Relaxed structures: Fm-3m HfO2(111) on P-3m1 HfS2(0001)

1 cell of HfO2(111) on 1 of HfS2(0001), with [1-10] along [11-20]; the film is strained by +1.9% and +1.9% in the plane and −2.0% along its normal. The learned potential PET-MAD placed the film on the substrate, for up to three pairs of terminations. DFT then relaxed up to 6 Å on each side of the interface, with the rest of the substrate held and the rest of the film rigid, and the same atoms of each slab alone.

The strained slab of Fm-3m HfO2(111) alone (7 Hf and 14 O atoms), relaxed in r2SCAN+rVV10:
21
Lattice="3.6298 0 0 -1.8149 3.1435 0 0 0 32" pbc="T T F"
O 0.014 0.067 6.722
Hf 0.013 2.163 7.472
O 1.829 1.115 8.174
O 0.013 2.163 9.572
Hf 1.828 1.115 10.282
O 0.013 0.068 10.979
O 1.828 1.116 12.454
Hf 0.013 0.068 13.149
O 0.013 2.164 13.844
O 0.013 0.068 15.305
Hf 0.013 2.164 15.999
O 1.828 1.116 16.695
O 0.013 2.164 18.155
Hf 1.828 1.116 18.849
O 0.013 0.068 19.545
O 1.828 1.115 21.016
Hf 0.006 0.067 21.712
O 0.014 2.162 22.426
O 0.013 0.066 23.824
Hf 0.009 2.156 24.528
O 1.83 1.116 25.287
